Relaxed structures from a DFT study of Ti(OEt)4 adsorbed on bare C54-TiSi2(001)

They can include metastable forms and reference structures, such as a clean host or a free molecule. Learned potentials proposed many of the starting structures, and made any amorphous part.

A slab (C8H20O4Si64Ti33), relaxed in r2SCAN+rVV10 with the first 48 atoms held:
129
Lattice="12.5473 0 0 -1.763 12.492 0 0 0 30" pbc="T T F"
Si 4.962 0.254 5
Ti 2.242 0.781 5
Si 12.07 1.307 5
Si 9.447 1.816 5
Ti 6.727 2.342 5
Si 4.008 2.869 5
Si 1.384 3.377 5
Ti 11.212 3.904 5
Si 8.493 4.43 5
Si 5.869 4.939 5
Ti 3.15 5.465 5
Si 0.43 5.992 5
Si 10.354 6.5 5
Ti 7.635 7.027 5
Si 4.915 7.553 5
Si 2.292 8.062 5
Ti -0.428 8.588 5
Si 9.4 9.115 5
Si 6.776 9.623 5
Ti 4.057 10.15 5
Si 1.337 10.676 5
Si -1.286 11.184 5
Ti 8.542 11.711 5
Si 5.822 12.238 5
Ti 0 0 7.127
Si 9.828 0.527 7.127
Si 7.204 1.035 7.127
Ti 4.485 1.562 7.127
Si 1.765 2.088 7.127
Si 11.689 2.596 7.127
Ti 8.97 3.123 7.127
Si 6.25 3.65 7.127
Si 3.627 4.158 7.127
Ti 0.907 4.684 7.127
Si 10.735 5.211 7.127
Si 8.112 5.719 7.127
Ti 5.392 6.246 7.127
Si 2.673 6.773 7.127
Si 0.049 7.281 7.127
Ti 9.877 7.808 7.127
Si 7.157 8.334 7.127
Si 4.534 8.842 7.127
Ti 1.815 9.369 7.127
Si -0.905 9.896 7.127
Si 9.019 10.404 7.127
Ti 6.299 10.931 7.127
Si 3.58 11.457 7.127
Si 0.956 11.965 7.127
Ti 11.656 6.25 9.244
Ti 8.097 9.367 9.243
Si 3.557 0.541 9.332
Si 0.91 1.059 9.255
Ti 10.761 1.562 9.344
Si 8.064 2.056 9.257
Si 5.412 2.576 9.333
Ti 2.689 3.129 9.265
Si -0.027 3.701 9.301
Si 9.88 4.188 9.251
Ti 7.197 4.684 9.321
Si 4.486 5.171 9.293
Si 1.847 5.698 9.262
Si 8.933 6.816 9.28
Si 6.301 7.307 9.256
Ti 3.603 7.806 9.328
Si 0.904 8.311 9.255
Si 10.82 8.8 9.281
Si 5.36 9.922 9.267
Si 2.721 10.443 9.288
Ti 0.009 10.929 9.318
Si 9.87 11.427 9.251
Si 7.235 11.918 9.309
Ti 4.518 12.485 9.258
Si 7.751 3.21 11.337
Si 2.11 4.456 11.349
Si -0.544 12.398 11.342
Si 11.234 0.02 11.385
Ti 8.602 0.767 11.442
Si 5.89 1.234 11.419
Si 3.1 1.857 11.411
Ti 0.355 2.351 11.421
Si 10.285 3.105 11.383
Ti 9.374 5.522 11.377
Si 6.687 6.189 11.361
Si 4.116 6.35 11.399
Ti 1.422 7.006 11.394
Ti 5.786 8.617 11.396
Si 3.084 9.265 11.391
Si 0.508 9.427 11.366
Ti 10.385 10.096 11.379
Si 5.058 11.169 11.353
Si -0.467 5.08 11.475
Si 11.258 7.454 11.453
Si 8.5 8.161 11.452
Si 7.674 10.536 11.472
Ti 4.962 3.841 11.578
Ti 2.236 11.765 11.585
H 0.994 1.698 13.407
O 5.008 3.565 13.501
O 2.152 12.074 13.511
H 6.418 12.428 13.52
Ti 4.567 1.53 13.658
H 8.469 1.727 13.751
H 0.045 3.142 14.014
H 2.355 3.807 14.128
H 7.197 5.045 14.137
H 0.862 10.594 14.121
C 8.377 0.749 14.242
C 0.767 2.358 14.268
H 4.748 5.368 14.446
C 5.207 4.392 14.646
C 1.53 11.341 14.568
H 9.323 0.524 14.737
O 6.011 1.159 14.713
O 3.112 1.993 14.722
C 2.089 2.942 14.755
H 3.197 10.009 14.831
H 0.31 1.693 15.003
C 6.679 4.548 14.962
H 7.138 3.573 15.124
H 0.922 12.046 15.147
C 7.23 0.775 15.251
C 2.575 10.675 15.434
H 4.679 3.929 15.486
H 5.37 12.267 15.698
H 1.968 3.309 15.784
H 6.809 5.153 15.862
H 3.214 11.425 15.903
H 7.496 1.463 16.066
H 2.095 10.086 16.218

A slab (C8H20O4Si64Ti33), relaxed in r2SCAN+rVV10 with the first 48 atoms held:
129
Lattice="12.5473 0 0 -1.763 12.492 0 0 0 30" pbc="T T F"
Si 4.962 0.254 5
Ti 2.242 0.781 5
Si 12.07 1.307 5
Si 9.447 1.816 5
Ti 6.727 2.342 5
Si 4.008 2.869 5
Si 1.384 3.377 5
Ti 11.212 3.904 5
Si 8.493 4.43 5
Si 5.869 4.939 5
Ti 3.15 5.465 5
Si 0.43 5.992 5
Si 10.354 6.5 5
Ti 7.635 7.027 5
Si 4.915 7.553 5
Si 2.292 8.062 5
Ti -0.428 8.588 5
Si 9.4 9.115 5
Si 6.776 9.623 5
Ti 4.057 10.15 5
Si 1.337 10.676 5
Si -1.286 11.184 5
Ti 8.542 11.711 5
Si 5.822 12.238 5
Ti 0 0 7.127
Si 9.828 0.527 7.127
Si 7.204 1.035 7.127
Ti 4.485 1.562 7.127
Si 1.765 2.088 7.127
Si 11.689 2.596 7.127
Ti 8.97 3.123 7.127
Si 6.25 3.65 7.127
Si 3.627 4.158 7.127
Ti 0.907 4.684 7.127
Si 10.735 5.211 7.127
Si 8.112 5.719 7.127
Ti 5.392 6.246 7.127
Si 2.673 6.773 7.127
Si 0.049 7.281 7.127
Ti 9.877 7.808 7.127
Si 7.157 8.334 7.127
Si 4.534 8.842 7.127
Ti 1.815 9.369 7.127
Si -0.905 9.896 7.127
Si 9.019 10.404 7.127
Ti 6.299 10.931 7.127
Si 3.58 11.457 7.127
Si 0.956 11.965 7.127
Ti 6.261 0 9.246
Si 8.048 2.074 9.244
Ti 2.683 3.118 9.231
Ti -0.863 6.246 9.24
Si 0.914 8.311 9.249
Si 3.537 0.572 9.29
Si 0.911 1.073 9.253
Ti 10.759 1.574 9.312
Si 5.417 2.559 9.309
Si -0.062 3.703 9.286
Si 9.884 4.204 9.291
Ti 7.164 4.679 9.297
Si 4.479 5.156 9.26
Si 1.847 5.672 9.282
Si 8.951 6.764 9.33
Si 6.311 7.306 9.325
Ti 3.603 7.804 9.333
Si 10.827 8.801 9.289
Ti 8.102 9.374 9.279
Si 5.368 9.929 9.329
Si 2.744 10.423 9.26
Ti 0.029 10.939 9.34
Si 9.877 11.45 9.279
Si 7.228 11.96 9.254
Si 7.654 3.201 11.319
Si 7.599 10.783 11.328
Si 11.281 0.118 11.401
Ti 8.567 0.78 11.391
Si 3.074 1.895 11.426
Ti 0.358 2.389 11.391
Si 10.214 2.985 11.382
Si 2.201 4.322 11.426
Si -0.402 5.055 11.442
Si 6.613 6.04 11.393
Si 4.044 6.26 11.362
Ti 1.431 6.999 11.384
Si 11.251 7.488 11.42
Si 8.638 8.097 11.409
Si 3.104 9.298 11.373
Si 0.578 9.432 11.369
Ti 10.44 10.138 11.402
Ti 2.208 11.749 11.39
Si -0.488 12.464 11.386
Si 5.846 1.209 11.455
Ti 4.934 3.836 11.451
Si 4.95 11.324 11.465
Ti 9.354 5.479 11.614
Ti 5.892 8.636 11.581
H 9.465 10.01 13.342
H 5.932 4.058 13.388
O 9.067 5.627 13.529
O 6.059 8.472 13.511
Ti 7.586 7.079 13.631
H 4.185 3.794 13.89
H -1.334 10.14 13.884
H 4.524 6.157 14.137
C 5.188 4.106 14.209
H 10.675 7.826 14.172
C 10.18 9.923 14.184
H 4.365 9.302 14.322
H 9.026 3.076 14.397
H 10.776 4.876 14.386
H 6.173 11.024 14.403
C 5.381 9.035 14.635
C 9.739 5.091 14.671
C 5.2 5.534 14.744
O 6.49 6.064 14.726
O 8.708 8.085 14.701
C 10.037 8.513 14.746
H 5.55 3.377 14.935
H 9.865 10.698 14.884
C 9.043 3.845 15.173
C 6.12 10.244 15.166
H 9.747 5.864 15.446
H 5.314 8.255 15.402
H 8.018 4.081 15.461
H 7.131 9.966 15.462
H 4.817 5.545 15.773
H 10.386 8.494 15.787
H 9.571 3.447 16.042
H 5.594 10.647 16.035

A slab (C8H20O4Si64Ti33), relaxed in r2SCAN+rVV10 with the first 48 atoms held:
129
Lattice="12.5473 0 0 -1.763 12.492 0 0 0 30" pbc="T T F"
Si 4.962 0.254 5
Ti 2.242 0.781 5
Si 12.07 1.307 5
Si 9.447 1.816 5
Ti 6.727 2.342 5
Si 4.008 2.869 5
Si 1.384 3.377 5
Ti 11.212 3.904 5
Si 8.493 4.43 5
Si 5.869 4.939 5
Ti 3.15 5.465 5
Si 0.43 5.992 5
Si 10.354 6.5 5
Ti 7.635 7.027 5
Si 4.915 7.553 5
Si 2.292 8.062 5
Ti -0.428 8.588 5
Si 9.4 9.115 5
Si 6.776 9.623 5
Ti 4.057 10.15 5
Si 1.337 10.676 5
Si -1.286 11.184 5
Ti 8.542 11.711 5
Si 5.822 12.238 5
Ti 0 0 7.127
Si 9.828 0.527 7.127
Si 7.204 1.035 7.127
Ti 4.485 1.562 7.127
Si 1.765 2.088 7.127
Si 11.689 2.596 7.127
Ti 8.97 3.123 7.127
Si 6.25 3.65 7.127
Si 3.627 4.158 7.127
Ti 0.907 4.684 7.127
Si 10.735 5.211 7.127
Si 8.112 5.719 7.127
Ti 5.392 6.246 7.127
Si 2.673 6.773 7.127
Si 0.049 7.281 7.127
Ti 9.877 7.808 7.127
Si 7.157 8.334 7.127
Si 4.534 8.842 7.127
Ti 1.815 9.369 7.127
Si -0.905 9.896 7.127
Si 9.019 10.404 7.127
Ti 6.299 10.931 7.127
Si 3.58 11.457 7.127
Si 0.956 11.965 7.127
Ti 11.656 6.25 9.244
Ti 8.097 9.367 9.243
Si 3.557 0.541 9.332
Si 0.91 1.059 9.255
Ti 10.761 1.562 9.344
Si 8.063 2.057 9.257
Si 5.412 2.576 9.333
Ti 2.689 3.129 9.265
Si -0.027 3.701 9.301
Si 9.88 4.188 9.251
Ti 7.197 4.684 9.322
Si 4.486 5.171 9.293
Si 1.847 5.697 9.262
Si 8.933 6.816 9.28
Si 6.301 7.306 9.256
Ti 3.603 7.806 9.329
Si 0.904 8.31 9.254
Si 10.82 8.8 9.281
Si 5.36 9.922 9.267
Si 2.722 10.443 9.289
Ti 0.009 10.929 9.318
Si 9.87 11.427 9.251
Si 7.235 11.918 9.308
Ti 4.518 12.485 9.258
Si 7.751 3.208 11.338
Si 2.11 4.455 11.349
Si -0.545 12.399 11.342
Si 11.233 0.019 11.385
Ti 8.602 0.766 11.441
Si 5.888 1.231 11.42
Si 3.098 1.859 11.41
Ti 0.354 2.352 11.421
Si 10.284 3.105 11.383
Ti 9.373 5.522 11.377
Si 6.686 6.189 11.362
Si 4.115 6.349 11.399
Ti 1.422 7.005 11.394
Ti 5.785 8.617 11.396
Si 3.083 9.264 11.392
Si 0.506 9.424 11.364
Ti 10.384 10.096 11.379
Si 5.056 11.169 11.353
Si -0.467 5.079 11.475
Si 11.258 7.453 11.453
Si 8.499 8.161 11.452
Si 7.673 10.535 11.472
Ti 4.961 3.841 11.578
Ti 2.235 11.765 11.586
H 0.988 1.703 13.41
O 5.008 3.564 13.502
O 2.143 12.074 13.511
H 6.414 12.433 13.499
Ti 4.563 1.532 13.657
H 8.471 1.723 13.785
H 0.044 3.151 14.015
H 2.356 3.81 14.128
H 7.227 4.991 14.143
H 0.884 10.559 14.097
C 8.371 0.732 14.246
C 0.764 2.365 14.27
H 4.783 5.375 14.44
C 5.219 4.389 14.645
C 1.481 11.357 14.554
H 9.311 0.486 14.742
O 6.007 1.155 14.71
O 3.109 1.994 14.721
C 2.088 2.946 14.755
H 0.305 1.703 15.006
C 6.692 4.514 14.97
H 3.188 10.125 14.994
H 7.127 3.53 15.145
H 0.802 12.053 15.057
C 7.214 0.729 15.244
H 4.676 3.941 15.484
C 2.492 10.781 15.521
H 5.334 12.203 15.645
H 1.97 3.313 15.784
H 6.83 5.125 15.865
H 3.057 11.581 16.001
H 7.48 1.377 16.091
H 1.983 10.2 16.293

A slab (C8H20O4Si64Ti33), relaxed in r2SCAN+rVV10 with the first 48 atoms held:
129
Lattice="12.5473 0 0 -1.763 12.492 0 0 0 30" pbc="T T F"
Si 4.962 0.254 5
Ti 2.242 0.781 5
Si 12.07 1.307 5
Si 9.447 1.816 5
Ti 6.727 2.342 5
Si 4.008 2.869 5
Si 1.384 3.377 5
Ti 11.212 3.904 5
Si 8.493 4.43 5
Si 5.869 4.939 5
Ti 3.15 5.465 5
Si 0.43 5.992 5
Si 10.354 6.5 5
Ti 7.635 7.027 5
Si 4.915 7.553 5
Si 2.292 8.062 5
Ti -0.428 8.588 5
Si 9.4 9.115 5
Si 6.776 9.623 5
Ti 4.057 10.15 5
Si 1.337 10.676 5
Si -1.286 11.184 5
Ti 8.542 11.711 5
Si 5.822 12.238 5
Ti 0 0 7.127
Si 9.828 0.527 7.127
Si 7.204 1.035 7.127
Ti 4.485 1.562 7.127
Si 1.765 2.088 7.127
Si 11.689 2.596 7.127
Ti 8.97 3.123 7.127
Si 6.25 3.65 7.127
Si 3.627 4.158 7.127
Ti 0.907 4.684 7.127
Si 10.735 5.211 7.127
Si 8.112 5.719 7.127
Ti 5.392 6.246 7.127
Si 2.673 6.773 7.127
Si 0.049 7.281 7.127
Ti 9.877 7.808 7.127
Si 7.157 8.334 7.127
Si 4.534 8.842 7.127
Ti 1.815 9.369 7.127
Si -0.905 9.896 7.127
Si 9.019 10.404 7.127
Ti 6.299 10.931 7.127
Si 3.58 11.457 7.127
Si 0.956 11.965 7.127
Ti 6.264 0.003 9.244
Ti 2.707 3.12 9.246
Si 3.541 0.57 9.284
Si 0.908 1.062 9.253
Ti 10.758 1.563 9.327
Si 8.059 2.062 9.256
Si 5.43 2.552 9.281
Si -0.032 3.674 9.265
Si 9.878 4.196 9.291
Ti 7.167 4.684 9.323
Si 4.485 5.178 9.253
Si 1.845 5.665 9.29
Ti -0.873 6.238 9.257
Si 8.951 6.791 9.335
Si 6.302 7.31 9.254
Ti 3.604 7.805 9.346
Si 0.903 8.317 9.253
Si 10.803 8.827 9.329
Ti 8.083 9.375 9.265
Si 5.365 9.947 9.304
Si 2.728 10.437 9.251
Ti 0.04 10.93 9.33
Si 9.876 11.421 9.29
Si 7.24 11.939 9.266
Si 6.609 6.162 11.337
Si 11.276 0.111 11.393
Ti 8.58 0.755 11.395
Ti 0.393 2.37 11.396
Si 10.249 3.017 11.397
Si 7.681 3.181 11.363
Ti 4.99 3.843 11.378
Si -0.304 4.926 11.351
Si 4.083 6.258 11.395
Ti 1.464 7.011 11.388
Si 11.286 7.501 11.403
Si 8.487 8.127 11.427
Ti 5.739 8.596 11.428
Si 3.115 9.343 11.383
Si 0.601 9.444 11.362
Si 7.505 10.688 11.357
Ti 2.216 11.765 11.381
Si -0.455 12.449 11.361
Si 5.869 1.204 11.456
Si 3.097 1.928 11.461
Si 2.278 4.311 11.473
Si 4.927 11.328 11.475
Ti 9.408 5.522 11.577
Ti 10.354 10.097 11.582
H 6.353 7.942 13.418
O 9.367 5.81 13.504
O 10.444 9.816 13.5
H 0.642 7.099 13.628
Ti 9.887 7.798 13.642
H 5.404 9.399 13.993
H -0.912 11.398 14.054
H 7.143 4.433 14.196
H 7.696 10.067 14.191
C 6.111 8.608 14.27
H 9.591 3.998 14.441
H -0.241 4.91 14.454
C -1.341 10.493 14.502
O 11.416 7.423 14.605
C 9.172 4.988 14.657
C 0.189 7.008 14.65
O 8.455 8.24 14.728
C 7.426 9.183 14.787
H -0.517 9.836 14.8
C 7.706 4.893 15.014
H 5.622 7.953 14.993
H 1.364 5.259 15.118
C 0.317 5.572 15.119
H 7.301 5.887 15.205
H 0.773 7.681 15.294
H 9.519 11.499 15.382
H 9.746 5.428 15.479
C 10.341 10.849 15.69
H 7.299 9.516 15.826
H 7.575 4.278 15.908
H -0.082 5.471 16.129
H 9.924 9.95 16.146
H 10.938 11.378 16.436

A slab (C8H20O4Si64Ti33), relaxed in r2SCAN+rVV10 with the first 48 atoms held:
129
Lattice="12.5473 0 0 -1.763 12.492 0 0 0 30" pbc="T T F"
Si 4.962 0.254 5
Ti 2.242 0.781 5
Si 12.07 1.307 5
Si 9.447 1.816 5
Ti 6.727 2.342 5
Si 4.008 2.869 5
Si 1.384 3.377 5
Ti 11.212 3.904 5
Si 8.493 4.43 5
Si 5.869 4.939 5
Ti 3.15 5.465 5
Si 0.43 5.992 5
Si 10.354 6.5 5
Ti 7.635 7.027 5
Si 4.915 7.553 5
Si 2.292 8.062 5
Ti -0.428 8.588 5
Si 9.4 9.115 5
Si 6.776 9.623 5
Ti 4.057 10.15 5
Si 1.337 10.676 5
Si -1.286 11.184 5
Ti 8.542 11.711 5
Si 5.822 12.238 5
Ti 0 0 7.127
Si 9.828 0.527 7.127
Si 7.204 1.035 7.127
Ti 4.485 1.562 7.127
Si 1.765 2.088 7.127
Si 11.689 2.596 7.127
Ti 8.97 3.123 7.127
Si 6.25 3.65 7.127
Si 3.627 4.158 7.127
Ti 0.907 4.684 7.127
Si 10.735 5.211 7.127
Si 8.112 5.719 7.127
Ti 5.392 6.246 7.127
Si 2.673 6.773 7.127
Si 0.049 7.281 7.127
Ti 9.877 7.808 7.127
Si 7.157 8.334 7.127
Si 4.534 8.842 7.127
Ti 1.815 9.369 7.127
Si -0.905 9.896 7.127
Si 9.019 10.404 7.127
Ti 6.299 10.931 7.127
Si 3.58 11.457 7.127
Si 0.956 11.965 7.127
Si 5.395 2.641 9.248
Ti 7.173 4.689 9.243
Ti 3.623 7.792 9.242
Si 5.4 9.852 9.248
Si 7.204 11.982 9.246
Si 3.573 0.523 9.254
Si 0.916 1.047 9.321
Ti 10.745 1.575 9.263
Si 8.028 2.148 9.287
Ti 2.711 3.129 9.295
Si 0 3.61 9.292
Si 9.911 4.138 9.266
Si 4.447 5.247 9.28
Si 1.831 5.728 9.259
Ti -0.878 6.246 9.32
Si 8.973 6.743 9.258
Si 6.342 7.231 9.278
Si 0.886 8.334 9.257
Si 10.784 8.874 9.304
Ti 8.076 9.363 9.324
Si 2.762 10.334 9.274
Si 9.88 11.46 9.309
Ti 4.507 12.49 9.346
Ti 0.046 10.941 9.373
Si 10.161 2.882 11.349
Si 7.503 10.857 11.349
Ti 2.425 11.692 11.331
Si 11.139 0.266 11.367
Ti 8.392 0.795 11.37
Si 5.769 1.549 11.381
Si 3.253 1.688 11.355
Ti 4.874 3.958 11.392
Si 2.195 4.563 11.365
Si -0.378 4.809 11.386
Ti 9.475 5.433 11.401
Si 4.029 6.596 11.445
Ti 1.332 7.014 11.399
Si 11.173 7.696 11.404
Si 8.599 7.859 11.366
Ti 5.916 8.523 11.375
Si 0.686 9.498 11.359
Si 5.013 10.927 11.387
Si 7.581 3.505 11.472
Si 6.768 5.879 11.456
Si 3.234 8.971 11.48
Ti 10.28 10.223 11.537
Ti 0.442 2.281 11.589
Si -0.243 12.344 11.565
O 0.001 11.989 13.392
H 2.909 12.096 13.429
Ti 12.288 0.04 13.478
H 9.053 0.789 13.548
O 10.38 10.484 13.48
O 0.432 1.965 13.563
H 2.878 1.123 14.046
H -1.106 8.887 14.222
H 2.086 10.712 14.246
C 2.711 0.064 14.288
H 11.408 4.017 14.334
C 2.252 11.789 14.267
H 1.339 3.624 14.358
O 10.789 0.325 14.524
H 8.992 8.447 14.529
C 9.436 0.594 14.585
C 10.759 9.668 14.581
H 7.008 11.04 14.607
C 0.633 2.844 14.668
H 9.252 1.535 15.124
C 11.881 3.457 15.144
H 2.858 12.032 15.144
C 9.544 9.061 15.245
C 6.874 11.951 15.194
H 5.81 12.2 15.208
H 2.269 0.019 15.292
H -1.227 10.286 15.296
H 1.103 2.276 15.481
H 11.195 2.68 15.478
H 8.882 9.843 15.617
H -0.474 4.142 15.973
H 9.845 8.427 16.082
H 7.205 11.763 16.218

The free adsorbate (C8H20O4Ti), relaxed in r2SCAN+rVV10:
33
C8H20O4Ti
Ti -0.136 0.259 0.154
C 2.065 2.963 -0.426
C 0.657 3 -0.988
O -0.019 1.785 -0.798
H 2.045 2.761 0.646
H 2.647 2.176 -0.911
H 2.568 3.917 -0.593
H 0.08 3.804 -0.513
H 0.683 3.211 -2.064
C -3.568 0.443 0.037
C -2.843 0.823 1.315
O -1.515 0.358 1.324
H -4.6 0.798 0.061
H -3.579 -0.641 -0.088
H -3.073 0.884 -0.831
H -2.843 1.913 1.44
H -3.356 0.394 2.185
C 2.972 -1.333 -0.144
C 2.685 -0.496 1.087
O 1.365 -0.017 1.108
H 2.821 -0.747 -1.053
H 2.307 -2.197 -0.186
H 4.004 -1.689 -0.13
H 2.849 -1.087 1.996
H 3.366 0.363 1.13
C -1.051 -3.073 0.207
C -0.869 -2.405 -1.143
O -0.41 -1.083 -1.024
H -0.105 -3.102 0.752
H -1.408 -4.098 0.083
H -1.774 -2.524 0.812
H -0.147 -2.964 -1.75
H -1.817 -2.396 -1.694

A slab (C8H20O4Si64Ti33), relaxed in rev-vdW-DF2 with the first 48 atoms held:
129
Lattice="12.6175 0 0 -1.7729 12.5619 0 0 0 30.168" pbc="T T F"
Si 4.99 0.255 5.028
Ti 2.255 0.785 5.028
Si 12.138 1.314 5.028
Si 9.5 1.826 5.028
Ti 6.765 2.355 5.028
Si 4.03 2.885 5.028
Si 1.392 3.396 5.028
Ti 11.275 3.926 5.028
Si 8.541 4.455 5.028
Si 5.902 4.967 5.028
Ti 3.168 5.496 5.028
Si 0.432 6.026 5.028
Si 10.412 6.536 5.028
Ti 7.678 7.066 5.028
Si 4.942 7.595 5.028
Si 2.305 8.107 5.028
Ti -0.43 8.636 5.028
Si 9.453 9.166 5.028
Si 6.814 9.677 5.028
Ti 4.08 10.207 5.028
Si 1.344 10.736 5.028
Si -1.293 11.247 5.028
Ti 8.59 11.777 5.028
Si 5.855 12.306 5.028
Ti 0 0 7.167
Si 9.883 0.53 7.167
Si 7.244 1.041 7.167
Ti 4.51 1.571 7.167
Si 1.775 2.1 7.167
Si 11.755 2.611 7.167
Ti 9.02 3.141 7.167
Si 6.285 3.67 7.167
Si 3.647 4.181 7.167
Ti 0.912 4.71 7.167
Si 10.795 5.24 7.167
Si 8.157 5.751 7.167
Ti 5.422 6.281 7.167
Si 2.688 6.811 7.167
Si 0.049 7.322 7.167
Ti 9.932 7.852 7.167
Si 7.197 8.381 7.167
Si 4.559 8.892 7.167
Ti 1.825 9.421 7.167
Si -0.91 9.951 7.167
Si 9.069 10.462 7.167
Ti 6.334 10.992 7.167
Si 3.6 11.521 7.167
Si 0.961 12.032 7.167
Si 0.91 1.057 9.306
Si 8.115 2.075 9.308
Ti 2.7 3.148 9.316
Si -0.023 3.719 9.345
Si 9.932 4.205 9.303
Si 1.849 5.732 9.315
Ti 11.721 6.285 9.298
Si 8.99 6.852 9.33
Si 6.331 7.34 9.31
Si 0.914 8.367 9.311
Si 10.874 8.852 9.33
Ti 8.142 9.419 9.297
Si 5.398 9.975 9.318
Si 2.731 10.497 9.346
Si 9.928 11.497 9.303
Ti 4.546 12.555 9.311
Si 3.588 0.544 9.383
Ti 10.822 1.57 9.388
Si 5.431 2.593 9.382
Ti 7.238 4.71 9.363
Si 4.515 5.207 9.351
Ti 3.622 7.85 9.371
Ti 0.009 10.991 9.36
Si 7.27 11.987 9.354
Si 11.301 0.043 11.448
Si 10.34 3.1 11.447
Si 7.778 3.24 11.403
Si 2.138 4.49 11.42
Ti 9.429 5.542 11.429
Si 6.728 6.199 11.428
Ti 1.419 7.051 11.448
Si 0.507 9.505 11.439
Ti 10.441 10.164 11.433
Si 5.073 11.218 11.424
Si -0.528 12.455 11.407
Ti 8.638 0.771 11.486
Si 5.914 1.25 11.479
Si 3.119 1.87 11.473
Ti 0.368 2.362 11.463
Si -0.461 5.088 11.533
Si 4.129 6.41 11.471
Si 11.299 7.506 11.515
Si 8.572 8.197 11.514
Ti 5.829 8.658 11.45
Si 3.112 9.297 11.461
Si 7.709 10.61 11.53
Ti 4.982 3.864 11.633
Ti 2.257 11.835 11.644
H 0.982 1.704 13.455
O 5.032 3.599 13.562
O 2.161 12.142 13.573
H 6.458 12.494 13.566
Ti 4.588 1.546 13.716
H 8.523 1.737 13.8
H 0.016 3.136 14.104
H 2.335 3.828 14.178
H 7.23 5.08 14.203
H 0.805 10.711 14.196
C 8.424 0.753 14.295
C 0.76 2.354 14.337
H 4.76 5.43 14.476
C 1.545 11.404 14.638
C 5.218 4.449 14.701
H 9.375 0.523 14.799
O 6.047 1.165 14.758
O 3.122 2.015 14.776
C 2.082 2.955 14.815
H 3.137 9.945 14.774
C 6.689 4.611 15.041
H 0.322 1.665 15.075
C 7.27 0.781 15.303
H 7.148 3.635 15.252
H 1.005 12.127 15.275
C 2.588 10.638 15.431
H 4.671 3.999 15.548
H 5.398 12.337 15.757
H 1.965 3.328 15.851
H 6.802 5.254 15.927
H 3.306 11.33 15.894
H 7.535 1.477 16.124
H 2.102 10.053 16.227

A slab (C8H20O4Si64Ti33), relaxed in vdW-DF2 with the first 48 atoms held:
129
Lattice="12.8861 0 0 -1.8106 12.8293 0 0 0 30.81" pbc="T T F"
Si 5.096 0.261 5.135
Ti 2.303 0.802 5.135
Si 12.396 1.342 5.135
Si 9.702 1.865 5.135
Ti 6.909 2.405 5.135
Si 4.116 2.946 5.135
Si 1.421 3.468 5.135
Ti 11.515 4.009 5.135
Si 8.722 4.55 5.135
Si 6.028 5.072 5.135
Ti 3.235 5.613 5.135
Si 0.442 6.154 5.135
Si 10.634 6.676 5.135
Ti 7.841 7.217 5.135
Si 5.048 7.757 5.135
Si 2.354 8.28 5.135
Ti -0.44 8.82 5.135
Si 9.654 9.361 5.135
Si 6.959 9.883 5.135
Ti 4.166 10.424 5.135
Si 1.373 10.964 5.135
Si -1.321 11.486 5.135
Ti 8.773 12.027 5.135
Si 5.979 12.568 5.135
Ti 0 0 7.319
Si 10.093 0.541 7.319
Si 7.399 1.063 7.319
Ti 4.606 1.604 7.319
Si 1.813 2.144 7.319
Si 12.005 2.666 7.319
Ti 9.212 3.207 7.319
Si 6.419 3.749 7.319
Si 3.725 4.27 7.319
Ti 0.931 4.811 7.319
Si 11.025 5.352 7.319
Si 8.331 5.873 7.319
Ti 5.538 6.415 7.319
Si 2.745 6.956 7.319
Si 0.05 7.478 7.319
Ti 10.144 8.019 7.319
Si 7.35 8.559 7.319
Si 4.656 9.081 7.319
Ti 1.864 9.622 7.319
Si -0.929 10.163 7.319
Si 9.262 10.685 7.319
Ti 6.469 11.226 7.319
Si 3.677 11.766 7.319
Si 0.982 12.288 7.319
Si 0.937 1.028 9.47
Ti 11.047 1.605 9.542
Si 8.269 2.177 9.468
Ti 2.764 3.213 9.5
Si -0.022 3.805 9.498
Si 10.212 4.218 9.49
Ti 7.402 4.805 9.517
Si 1.882 5.85 9.462
Si 9.335 6.92 9.493
Si 6.379 7.494 9.484
Si 1.024 8.545 9.485
Si 10.951 9.118 9.494
Si 5.516 10.191 9.464
Ti -0.001 11.231 9.513
Si 10.073 11.819 9.49
Si 7.422 12.233 9.497
Ti 4.637 12.826 9.499
Si 3.705 0.549 9.565
Si 5.507 2.652 9.57
Si 4.68 5.336 9.603
Ti -0.895 6.429 9.618
Ti 3.703 8.014 9.567
Ti 8.295 9.608 9.618
Si 2.721 10.691 9.6
Si 7.825 7.106 11.394
Si -0.426 8.932 11.394
Ti 8.741 0.813 11.547
Ti 0.469 2.395 11.548
Si 7.847 3.346 11.607
Si 2.424 4.767 11.578
Ti 9.805 5.535 11.616
Ti 1.497 7.187 11.63
Ti 5.899 8.854 11.627
Ti 10.48 10.504 11.619
Si 4.979 11.285 11.582
Si -0.455 12.681 11.61
Si 11.734 0.215 11.692
Si 6.041 1.363 11.673
Si 3.154 1.824 11.65
Si 10.358 2.998 11.693
Si 4.458 6.561 11.724
Si 2.961 9.467 11.722
Si -0.059 4.921 11.797
Si 7.46 11.115 11.794
Ti 4.989 3.876 11.867
Ti 2.395 12.144 11.864
Si 11.841 6.888 12.591
Si 8.443 9.149 12.592
O 5.051 3.644 13.835
O 2.25 12.385 13.826
H 8.571 1.214 13.947
Ti 4.621 1.586 14
H 0.676 2.004 13.958
H 7.138 5.396 14.292
H 1.001 10.783 14.275
H 2.286 3.838 14.687
H 5.181 12.174 14.68
H 4.694 5.429 14.832
C 1.481 11.611 14.805
C 8.535 0.843 14.983
O 6.114 1.185 15.049
C 0.717 2.372 14.995
C 5.277 4.516 14.987
H 9.325 0.099 15.115
O 3.13 1.982 15.073
H -0.061 3.128 15.128
C 6.763 4.838 15.154
H 0.708 12.274 15.204
C 7.158 0.243 15.29
C 2.104 2.946 15.304
H 7.342 3.919 15.263
H 3.176 10.452 15.503
H 0.495 1.511 15.631
H 8.742 1.705 15.621
H 4.893 3.996 15.869
C 2.388 11.086 15.916
H 6.907 5.451 16.048
H 5.306 12.769 16.344
H 2.146 3.256 16.356
H 2.847 11.911 16.465
H 1.797 10.489 16.616
